Relaxed structures from a DFT study of CH3NHC adsorbed on Mo(110)

They can include metastable forms and reference structures, such as a clean host or a free molecule. Learned potentials proposed many of the starting structures, and made any amorphous part.

A slab (C2H4Mo64N), relaxed in rev-vdW-DF2 with the first 32 atoms held:
71
Lattice="10.9074 0 0 -3.6358 10.2836 0 0 0 25" pbc="T T F"
Mo 0 0 6
Mo 2.727 0 6
Mo 5.454 0 6
Mo 8.181 0 6
Mo -0.909 2.571 6
Mo 1.818 2.571 6
Mo 4.545 2.571 6
Mo 7.272 2.571 6
Mo -1.818 5.142 6
Mo 0.909 5.142 6
Mo 3.636 5.142 6
Mo 6.363 5.142 6
Mo -2.727 7.713 6
Mo 0 7.713 6
Mo 2.727 7.713 6
Mo 5.454 7.713 6
Mo 0.909 1.285 8.226
Mo 3.636 1.285 8.226
Mo 6.363 1.285 8.226
Mo 9.089 1.285 8.226
Mo 0 3.856 8.226
Mo 2.727 3.856 8.226
Mo 5.454 3.856 8.226
Mo 8.181 3.856 8.226
Mo -0.909 6.427 8.226
Mo 1.818 6.427 8.226
Mo 4.545 6.427 8.226
Mo 7.272 6.427 8.226
Mo -1.818 8.998 8.226
Mo 0.909 8.998 8.226
Mo 3.636 8.998 8.226
Mo 6.363 8.998 8.226
Mo 1.801 2.532 10.415
Mo 5.486 7.74 10.413
Mo 5.452 0.001 10.459
Mo 8.176 0.005 10.464
Mo 4.537 2.575 10.475
Mo 7.256 2.582 10.474
Mo 9.991 2.571 10.462
Mo -1.819 5.143 10.46
Mo 0.914 5.13 10.479
Mo 3.631 5.146 10.459
Mo 6.356 5.146 10.475
Mo -2.717 7.71 10.459
Mo 0.013 7.703 10.474
Mo 2.74 7.713 10.474
Mo -3.634 10.281 10.462
Mo -0.905 10.275 10.459
Mo 0.916 1.297 12.587
Mo 3.652 1.264 12.611
Mo 6.345 1.306 12.604
Mo 9.1 1.278 12.599
Mo 2.706 3.802 12.603
Mo 0 3.852 12.597
Mo 8.156 3.862 12.604
Mo -0.922 6.418 12.615
Mo 7.294 6.417 12.611
Mo 4.587 6.459 12.606
Mo -1.817 8.996 12.599
Mo 0.911 9.006 12.612
Mo 3.637 9 12.591
Mo 6.357 8.986 12.585
Mo 5.456 3.85 12.677
Mo 1.768 6.459 12.711
C 3.338 5.354 13.867
N 2.509 5.888 14.877
H 1.858 5.215 15.294
H 3.641 7.592 15.352
C 3.022 6.848 15.871
H 2.176 7.352 16.356
H 3.638 6.328 16.623

A slab (C2H4Mo64N), relaxed in rev-vdW-DF2 with the first 32 atoms held:
71
Lattice="10.9074 0 0 -3.6358 10.2836 0 0 0 25" pbc="T T F"
Mo 0 0 6
Mo 2.727 0 6
Mo 5.454 0 6
Mo 8.181 0 6
Mo -0.909 2.571 6
Mo 1.818 2.571 6
Mo 4.545 2.571 6
Mo 7.272 2.571 6
Mo -1.818 5.142 6
Mo 0.909 5.142 6
Mo 3.636 5.142 6
Mo 6.363 5.142 6
Mo -2.727 7.713 6
Mo 0 7.713 6
Mo 2.727 7.713 6
Mo 5.454 7.713 6
Mo 0.909 1.285 8.226
Mo 3.636 1.285 8.226
Mo 6.363 1.285 8.226
Mo 9.089 1.285 8.226
Mo 0 3.856 8.226
Mo 2.727 3.856 8.226
Mo 5.454 3.856 8.226
Mo 8.181 3.856 8.226
Mo -0.909 6.427 8.226
Mo 1.818 6.427 8.226
Mo 4.545 6.427 8.226
Mo 7.272 6.427 8.226
Mo -1.818 8.998 8.226
Mo 0.909 8.998 8.226
Mo 3.636 8.998 8.226
Mo 6.363 8.998 8.226
Mo -0.907 2.587 10.449
Mo 2.7 7.695 10.425
Mo 2.725 -0.001 10.459
Mo 10.895 0.007 10.473
Mo 1.819 2.572 10.464
Mo 4.546 2.568 10.454
Mo 7.282 2.571 10.467
Mo -1.82 5.146 10.46
Mo 0.904 5.136 10.468
Mo 3.637 5.14 10.467
Mo 6.363 5.14 10.456
Mo -2.728 7.713 10.455
Mo -0.002 7.714 10.458
Mo 5.436 7.708 10.477
Mo 1.822 10.272 10.473
Mo 4.547 10.276 10.469
Mo 0.919 1.295 12.582
Mo 3.626 1.284 12.617
Mo 6.283 1.347 12.591
Mo 5.466 3.848 12.618
Mo -0.005 3.867 12.602
Mo 2.726 3.857 12.589
Mo 8.176 3.877 12.599
Mo -0.908 6.439 12.6
Mo 4.538 6.418 12.58
Mo 7.287 6.407 12.612
Mo 1.819 6.454 12.596
Mo -1.824 9 12.61
Mo 0.939 9.009 12.607
Mo 9.079 1.304 12.687
Mo 6.436 8.943 12.655
Mo 3.645 9.027 12.695
C 5.009 9.871 13.957
N 8.861 0.619 14.886
H 6.856 1.161 15.236
H 9.78 0.596 15.337
C 7.795 1.053 15.803
H 8.062 2.026 16.236
H 7.639 0.305 16.597

A slab (C2H4Mo64N), relaxed in rev-vdW-DF2 with the first 32 atoms held:
71
Lattice="10.9074 0 0 -3.6358 10.2836 0 0 0 25" pbc="T T F"
Mo 0 0 6
Mo 2.727 0 6
Mo 5.454 0 6
Mo 8.181 0 6
Mo -0.909 2.571 6
Mo 1.818 2.571 6
Mo 4.545 2.571 6
Mo 7.272 2.571 6
Mo -1.818 5.142 6
Mo 0.909 5.142 6
Mo 3.636 5.142 6
Mo 6.363 5.142 6
Mo -2.727 7.713 6
Mo 0 7.713 6
Mo 2.727 7.713 6
Mo 5.454 7.713 6
Mo 0.909 1.285 8.226
Mo 3.636 1.285 8.226
Mo 6.363 1.285 8.226
Mo 9.089 1.285 8.226
Mo 0 3.856 8.226
Mo 2.727 3.856 8.226
Mo 5.454 3.856 8.226
Mo 8.181 3.856 8.226
Mo -0.909 6.427 8.226
Mo 1.818 6.427 8.226
Mo 4.545 6.427 8.226
Mo 7.272 6.427 8.226
Mo -1.818 8.998 8.226
Mo 0.909 8.998 8.226
Mo 3.636 8.998 8.226
Mo 6.363 8.998 8.226
Mo 0.923 5.15 10.449
Mo 4.537 10.253 10.425
Mo 2.723 0 10.454
Mo 5.451 0.001 10.467
Mo 10.895 0 10.473
Mo 1.814 2.581 10.467
Mo 4.543 2.571 10.456
Mo 7.273 2.553 10.477
Mo 9.99 2.571 10.469
Mo -1.807 5.132 10.473
Mo 3.64 5.141 10.46
Mo 6.363 5.141 10.456
Mo -2.727 7.711 10.459
Mo 0 7.715 10.464
Mo 2.723 7.706 10.468
Mo 5.455 7.711 10.458
Mo 0.994 1.231 12.591
Mo 3.624 1.294 12.618
Mo 6.355 1.276 12.58
Mo 2.747 3.859 12.599
Mo 5.429 3.864 12.612
Mo -0.903 6.44 12.582
Mo 1.829 6.427 12.602
Mo 4.555 6.433 12.6
Mo 7.275 6.422 12.61
Mo -1.817 8.989 12.617
Mo 0.91 8.998 12.589
Mo 3.66 9.008 12.596
Mo 6.362 9.03 12.607
Mo 9.114 1.304 12.695
Mo 0.02 3.853 12.687
Mo 8.104 3.906 12.655
C 9.457 2.87 13.957
N -0.55 3.419 14.886
H 0.642 1.717 15.233
H -0.88 4.276 15.339
C 0.217 2.56 15.802
H 1.038 3.141 16.243
H -0.437 2.154 16.59

A slab (C2H4Mo64N), relaxed in rev-vdW-DF2 with the first 32 atoms held:
71
Lattice="10.9074 0 0 -3.6358 10.2836 0 0 0 25" pbc="T T F"
Mo 0 0 6
Mo 2.727 0 6
Mo 5.454 0 6
Mo 8.181 0 6
Mo -0.909 2.571 6
Mo 1.818 2.571 6
Mo 4.545 2.571 6
Mo 7.272 2.571 6
Mo -1.818 5.142 6
Mo 0.909 5.142 6
Mo 3.636 5.142 6
Mo 6.363 5.142 6
Mo -2.727 7.713 6
Mo 0 7.713 6
Mo 2.727 7.713 6
Mo 5.454 7.713 6
Mo 0.909 1.285 8.226
Mo 3.636 1.285 8.226
Mo 6.363 1.285 8.226
Mo 9.089 1.285 8.226
Mo 0 3.856 8.226
Mo 2.727 3.856 8.226
Mo 5.454 3.856 8.226
Mo 8.181 3.856 8.226
Mo -0.909 6.427 8.226
Mo 1.818 6.427 8.226
Mo 4.545 6.427 8.226
Mo 7.272 6.427 8.226
Mo -1.818 8.998 8.226
Mo 0.909 8.998 8.226
Mo 3.636 8.998 8.226
Mo 6.363 8.998 8.226
Mo 2.741 0.007 10.448
Mo 6.357 5.111 10.428
Mo 5.458 0 10.459
Mo 8.179 0 10.453
Mo 1.817 2.571 10.466
Mo 4.541 2.564 10.468
Mo 7.271 2.568 10.455
Mo 9.997 2.57 10.458
Mo 0.906 5.141 10.452
Mo 3.633 5.143 10.468
Mo 9.076 5.141 10.47
Mo -0.004 7.723 10.467
Mo 2.724 7.713 10.456
Mo 5.455 7.696 10.48
Mo 8.172 7.713 10.47
Mo -3.625 10.274 10.474
Mo 0.917 1.293 12.581
Mo 3.649 1.284 12.599
Mo 6.371 1.292 12.6
Mo 9.086 1.283 12.605
Mo 0.001 3.845 12.618
Mo 2.726 3.857 12.589
Mo 5.481 3.868 12.596
Mo 8.181 3.891 12.607
Mo -0.817 6.364 12.579
Mo 1.805 6.435 12.623
Mo 4.537 6.419 12.579
Mo 0.928 8.997 12.603
Mo 3.605 9.008 12.613
Mo 7.302 6.456 12.699
Mo -1.802 8.992 12.69
Mo 6.275 9.054 12.659
C 7.624 8.031 13.962
N -2.352 8.554 14.881
H 0.263 0.048 15.343
H -1.735 7.853 15.306
C -2.739 9.594 15.854
H -1.833 10.087 16.23
H 7.603 9.147 16.687

A slab (C2H4Mo64N), relaxed in rev-vdW-DF2 with the first 32 atoms held:
71
Lattice="10.9074 0 0 -3.6358 10.2836 0 0 0 25" pbc="T T F"
Mo 0 0 6
Mo 2.727 0 6
Mo 5.454 0 6
Mo 8.181 0 6
Mo -0.909 2.571 6
Mo 1.818 2.571 6
Mo 4.545 2.571 6
Mo 7.272 2.571 6
Mo -1.818 5.142 6
Mo 0.909 5.142 6
Mo 3.636 5.142 6
Mo 6.363 5.142 6
Mo -2.727 7.713 6
Mo 0 7.713 6
Mo 2.727 7.713 6
Mo 5.454 7.713 6
Mo 0.909 1.285 8.226
Mo 3.636 1.285 8.226
Mo 6.363 1.285 8.226
Mo 9.089 1.285 8.226
Mo 0 3.856 8.226
Mo 2.727 3.856 8.226
Mo 5.454 3.856 8.226
Mo 8.181 3.856 8.226
Mo -0.909 6.427 8.226
Mo 1.818 6.427 8.226
Mo 4.545 6.427 8.226
Mo 7.272 6.427 8.226
Mo -1.818 8.998 8.226
Mo 0.909 8.998 8.226
Mo 3.636 8.998 8.226
Mo 6.363 8.998 8.226
Mo -1.8 5.174 10.42
Mo 1.793 10.255 10.418
Mo 2.718 0.001 10.459
Mo 8.171 0.003 10.478
Mo 10.897 0.008 10.473
Mo 1.818 2.571 10.461
Mo 4.55 2.564 10.475
Mo 7.271 2.57 10.454
Mo 9.992 2.579 10.48
Mo 0.917 5.141 10.462
Mo 3.648 5.133 10.474
Mo 6.373 5.139 10.476
Mo -2.73 7.721 10.46
Mo -0.001 7.714 10.459
Mo 2.73 7.705 10.462
Mo 5.455 7.713 10.461
Mo 0.904 1.29 12.605
Mo 3.624 1.299 12.607
Mo 6.337 1.26 12.627
Mo 0.011 3.845 12.603
Mo 2.743 3.855 12.603
Mo 8.196 3.889 12.629
Mo -0.922 6.412 12.585
Mo 1.81 6.434 12.599
Mo 4.554 6.412 12.603
Mo 7.256 6.432 12.608
Mo -1.816 8.997 12.597
Mo 0.92 9.017 12.584
Mo 3.651 8.993 12.601
Mo 6.358 9.004 12.604
Mo 9.078 1.299 12.652
Mo 5.473 3.844 12.658
C 7.41 2.467 13.977
N 7.546 2.368 15.327
H 6.715 0.485 15.719
H 8.069 3.095 15.816
C 6.707 1.502 16.143
H 5.66 1.854 16.163
H 7.102 1.471 17.167
